Relaxed surfaces of NiIAg7Al8Te15 (P1)

Miller indices refer to the conventional cell with roughly a = 8.8 Å, b = 11.9 Å, c = 8.9 Å, alpha = 90.0°, beta = 90.0°, gamma = 90.0°. A slab's termination, or an adsorbate's site, needn't be the most stable one. Unless it was free, the lattice is the bulk crystal's, which may come from another functional.

A (001) slab (14 Ag, 16 Al, 2 I, 2 Ni and 30 Te atoms), relaxed in r2SCAN with the first 32 atoms held:
64
Lattice="8.9252 0 0 0.0359 12.133 0 0 0 30.2383" pbc="T T F"
Te 8.856 1.379 11.623
Te 4.563 1.53 11.622
Al 6.751 2.966 11.735
Te 0.094 7.591 11.653
Al 2.221 9.139 11.689
Ag 6.698 9.167 11.677
Ag 2.184 2.969 11.814
Te 4.383 7.612 11.828
Al 8.941 12.064 13.822
Te 6.642 4.529 13.87
Te 2.156 10.575 13.907
Ag 4.468 12.12 13.907
Ag 0.017 6.09 13.985
Al 4.501 6.089 13.987
Te 2.336 4.547 14.099
Te 6.8 10.606 14.095
Te 4.606 7.617 16.139
Ag 6.474 3.139 16.239
I 0.124 1.377 16.295
Te 4.318 1.433 16.299
Al 2.3 3.079 16.27
Te 8.882 7.598 16.314
Ag 2.285 9.145 16.33
Al 6.759 9.151 16.303
Te 2.152 4.542 18.417
Te 6.836 10.793 18.366
Al 0.023 6.092 18.45
Ag 4.488 6.072 18.451
Al 4.496 12.059 18.479
Ni 8.958 12.13 18.483
Te 6.824 4.548 18.564
Te 2.163 10.777 18.554
Te 4.718 7.629 6.801
I 8.775 1.352 7.055
Te 4.051 1.256 7.315
Te 8.891 7.406 7.347
Ag 2.442 8.546 7.948
Ag 6.329 2.574 7.963
Al 6.688 8.641 7.991
Al 1.885 1.983 8.691
Ag 4.522 6.412 9.269
Ni 0.383 0.328 9.369
Te 2.25 4.504 9.393
Te 6.975 10.807 9.414
Al 0.093 5.981 9.546
Al 4.624 12.059 9.494
Te 2.298 10.746 9.603
Te 6.763 4.615 9.682
Te 0.034 1.517 20.483
Te 4.502 1.6 20.507
Te 0.082 7.637 20.552
Al 2.277 9.106 20.632
Al 6.757 2.945 20.679
Te 4.538 7.701 20.732
Ag 6.857 9.556 20.913
Ag 2.23 3.316 21.042
Al 8.79 11.592 22.067
Al 4.362 5.571 22.236
Ag 4.617 11.6 22.24
Ag 0.203 5.486 22.259
Te 2.112 10.491 22.831
Te 6.615 4.394 22.852
Te 6.874 10.679 23.424
Te 2.431 4.566 23.487

A (100) slab (14 Ag, 16 Al, 2 I, 2 Ni and 30 Te atoms), relaxed in r2SCAN with the first 32 atoms held:
64
Lattice="8.939 0 0 -0.0121 12.133 0 0 0 30.2582" pbc="T T F"
Te 6.795 4.542 11.746
Te 2.098 10.756 11.736
Ni 0.03 0.012 11.81
Al 4.308 0.073 11.791
Ag 4.466 6.048 11.809
Al 8.931 6.05 11.817
Te 2.135 4.544 11.881
I 6.77 10.762 11.931
Te 0.099 1.358 13.944
Te 4.39 1.556 13.935
Al 2.171 2.99 14.003
Te 8.895 7.594 13.951
Ag 2.29 9.16 13.984
Ag 6.812 2.988 14.069
Te 4.577 7.584 14.133
Al 6.746 9.054 14.102
Te 6.773 10.694 16.125
Ag 4.391 0.005 16.243
Te 2.307 4.511 16.17
Al 0.025 0.069 16.272
Al 4.465 6.035 16.293
Ag 8.929 6.057 16.283
Te 6.619 4.509 16.394
Te 2.095 10.592 16.367
Ag 6.713 8.982 18.276
Te 4.346 7.589 18.439
Ag 2.157 2.948 18.48
Al 6.783 2.969 18.543
Te 8.848 1.329 18.616
Te 4.576 1.511 18.579
Te 0.1 7.574 18.623
Al 2.209 9.15 18.552
Te 6.84 10.822 6.732
Te 2.413 4.523 6.804
Te 6.618 4.391 7.424
Te 2.058 10.49 7.396
Ag 4.546 11.619 7.934
Ag 0.193 5.492 8.017
Al 4.351 5.541 8.035
Al 8.772 11.647 8.139
Ag 6.871 9.198 8.896
Ag 2.23 3.353 9.295
Te 4.51 7.69 9.519
Al 6.785 2.971 9.62
Al 2.27 9.147 9.618
Te 4.524 1.595 9.695
Te 0.091 7.642 9.727
Te 0.03 1.502 9.791
Te 6.783 4.584 20.623
Te 2.186 10.73 20.643
Al 0.077 5.964 20.735
Al 4.352 0.078 20.768
Te 2.311 4.614 20.808
Ni 0.669 0.58 20.88
I 6.586 10.537 20.929
Ag 4.606 6.412 21.058
Al 1.978 2.218 21.902
Ag 6.841 2.435 22.332
Al 6.374 8.226 22.274
Ag 2.231 8.647 22.402
Te 4.316 1.426 22.931
Te 8.716 7.373 22.937
Te 0.081 1.182 23.246
Te 4.385 7.512 23.596
